Relaxed surfaces of PtCo3 (P2/c)

Miller indices refer to the conventional cell with roughly a = 8.3 Å, b = 5.2 Å, c = 4.5 Å, beta = 90.3°. A slab's termination, or an adsorbate's site, needn't be the most stable one. Unless it was free, the lattice is the bulk crystal's, which may come from another functional.

A (100) slab (24 Co and 8 Pt atoms, net moment 48.3 μB), relaxed in r2SCAN:
32
Lattice="4.4926 0 0 0 5.1974 0 0 0 28.6118" pbc="T T F"
Pt 1.86 0.71 7.109
Pt 4.106 4.487 7.109
Co 4.112 1.935 7.255
Co 1.866 3.262 7.255
Co 0.345 0.671 9.206
Co 2.623 2.004 9.186
Co 0.377 3.193 9.186
Co 2.591 4.526 9.206
Co 1.883 0.693 11.103
Co 4.086 2.006 11.136
Co 1.84 3.192 11.136
Co 4.129 4.505 11.103
Pt 0.357 0.716 13.171
Co 2.606 1.955 13.212
Co 0.36 3.242 13.212
Pt 2.603 4.482 13.171
Pt 1.89 0.716 15.441
Co 4.133 1.955 15.4
Co 1.886 3.242 15.4
Pt 4.136 4.482 15.441
Co 0.363 0.693 17.509
Co 2.652 2.006 17.476
Co 0.406 3.192 17.476
Co 2.609 4.505 17.509
Co 1.901 0.671 19.406
Co 4.116 2.004 19.426
Co 1.869 3.193 19.426
Co 4.148 4.526 19.406
Co 2.627 1.935 21.357
Co 0.381 3.262 21.357
Pt 0.386 0.71 21.503
Pt 2.633 4.487 21.503

A (100) slab with O added as an adsorbate (48 Co, 1 O and 16 Pt atoms, net moment 97.2 μB), relaxed in r2SCAN with the first 32 atoms held:
65
Lattice="4.4926 5.1974 0 -4.4926 5.1974 0 0 0 28.6118" pbc="T T F"
Pt -0.386 4.487 5.859
Pt -2.633 5.908 5.859
Pt 1.86 5.908 5.859
Pt -0.386 9.684 5.859
Co -0.381 1.935 6.005
Co -2.627 3.262 6.005
Co 1.866 3.262 6.005
Co -0.381 7.133 6.005
Co 0.377 3.193 7.936
Co -1.869 7.201 7.936
Co 2.623 7.201 7.936
Co 0.377 8.391 7.936
Co 0.345 0.671 7.956
Co -1.901 4.526 7.956
Co 2.591 4.526 7.956
Co 0.345 5.869 7.956
Co -0.406 2.006 9.886
Co -2.652 3.192 9.886
Co 1.84 3.192 9.886
Co -0.363 4.505 9.853
Co -2.609 5.89 9.853
Co 1.883 5.89 9.853
Co -0.406 7.203 9.886
Co -0.363 9.702 9.853
Pt 0.357 0.716 11.921
Pt -1.89 4.482 11.921
Pt 2.603 4.482 11.921
Pt 0.357 5.913 11.921
Co 0.36 3.242 11.962
Co -1.886 7.153 11.962
Co 2.606 7.153 11.962
Co 0.36 8.44 11.962
Co -0.371 1.952 14.149
Co -2.617 3.24 14.146
Co 1.876 3.244 14.15
Pt -0.367 4.48 14.19
Pt -2.616 5.914 14.19
Pt 1.881 5.909 14.192
Co -0.367 7.149 14.151
Pt -0.367 9.677 14.195
Co 0.391 3.182 16.226
Co -1.841 7.199 16.224
Co 2.636 7.205 16.225
Co 0.4 8.387 16.229
Co 0.359 0.684 16.269
Co -1.895 4.507 16.25
Co 2.607 4.514 16.271
Co 0.354 5.874 16.261
Co -0.415 2 18.179
Co -2.616 3.225 18.165
Co 1.863 3.179 18.157
Co -0.369 4.509 18.154
Co -2.581 5.855 18.165
Co 1.891 5.899 18.16
Co -0.364 7.193 18.171
Co -0.33 9.693 18.173
Co 0.399 3.224 20.088
Co -1.882 7.102 20.091
Pt 0.353 0.709 20.232
Pt 2.605 4.475 20.229
Pt 0.342 5.829 20.204
Co 2.62 7.077 20.239
Co 0.258 8.41 20.209
Pt -1.864 4.509 20.351
O 1.669 8.176 21.375
